Relaxed structures: NaMgIrH6

One point defect at a time was put into NaMgIrH6: H vacancy; Na-on-Mg antisite. The perfect cell has 36 atoms. Its lattice was held, and the atoms relaxed.

A neutral H vacancy in NaMgIrH6 (F-43m), 36-atom cell, spin-polarized, relaxed in r2SCAN (VASP):
{"group": "Cmm2", "cell": {"a": 9.628, "b": 9.628, "c": 6.808}, "sites": [["H", "2a", 0, 0, 0.0082], ["H", "2b", 0, 0.5, 0.0061], ["H", "2b", 0, 0.5, 0.4939], ["H", "4c", 0.25, 0.25, 0.5048], ["H", "4c", 0.25, 0.25, 0.9927], ["H", "8f", 0.1213, 0.1228, 0.2555], ["H", "8f", 0.1222, 0.3783, 0.2494], ["H", "8f", 0.1273, 0.1283, 0.7477], ["H", "8f", 0.1284, 0.3724, 0.749], ["Ir", "2a", 0, 0, 0.2481], ["Ir", "2b", 0, 0.5, 0.2498], ["Ir", "4c", 0.25, 0.25, 0.7484], ["Mg", "4d", 0.2489, 0, 0.0026], ["Mg", "4e", 0, 0.2555, 0.4985], ["Na", "4d", 0.2481, 0, 0.4991], ["Na", "4e", 0, 0.25, 0.9998]]}

A neutral H vacancy in NaMgIrH6 (F-43m), 36-atom cell, spin-polarized, relaxed in PBEsol (VASP):
{"group": "Cmm2", "cell": {"a": 9.601, "b": 9.601, "c": 6.789}, "sites": [["H", "2a", 0, 0, 0.0059], ["H", "2b", 0, 0.5, 0.0043], ["H", "2b", 0, 0.5, 0.4958], ["H", "4c", 0.25, 0.25, 0.5031], ["H", "4c", 0.25, 0.25, 0.9946], ["H", "8f", 0.1222, 0.1237, 0.2548], ["H", "8f", 0.1231, 0.3774, 0.2495], ["H", "8f", 0.1264, 0.1275, 0.7483], ["H", "8f", 0.1276, 0.3734, 0.7492], ["Ir", "2a", 0, 0, 0.2469], ["Ir", "2b", 0, 0.5, 0.2499], ["Ir", "4c", 0.25, 0.25, 0.7486], ["Mg", "4d", 0.2494, 0, 0.0026], ["Mg", "4e", 0, 0.2549, 0.4983], ["Na", "4d", 0.2481, 0, 0.5], ["Na", "4e", 0, 0.2501, 0.9999]]}

A neutral Na-on-Mg antisite in NaMgIrH6 (F-43m), 36-atom cell, spin-polarized, relaxed in r2SCAN (VASP):
{"group": "P-43m", "cell": {"a": 6.808}, "sites": [["H", "12i", 0.0042, 0.2531, 0.7469], ["H", "12i", 0.2439, 0.2439, 0.4823], ["Ir", "4e", 0.2386, 0.2386, 0.2386], ["Mg", "3d", 0, 0, 0.5], ["Na", "1a", 0, 0, 0], ["Na", "1b", 0.5, 0.5, 0.5], ["Na", "3c", 0, 0.5, 0.5]]}

A neutral Na-on-Mg antisite in NaMgIrH6 (F-43m), 36-atom cell, spin-polarized, relaxed in PBEsol (VASP):
{"group": "P-43m", "cell": {"a": 6.789}, "sites": [["H", "12i", 0.0062, 0.253, 0.747], ["H", "12i", 0.2441, 0.2441, 0.4838], ["Ir", "4e", 0.2385, 0.2385, 0.2385], ["Mg", "3d", 0, 0, 0.5], ["Na", "1a", 0, 0, 0], ["Na", "1b", 0.5, 0.5, 0.5], ["Na", "3c", 0, 0.5, 0.5]]}
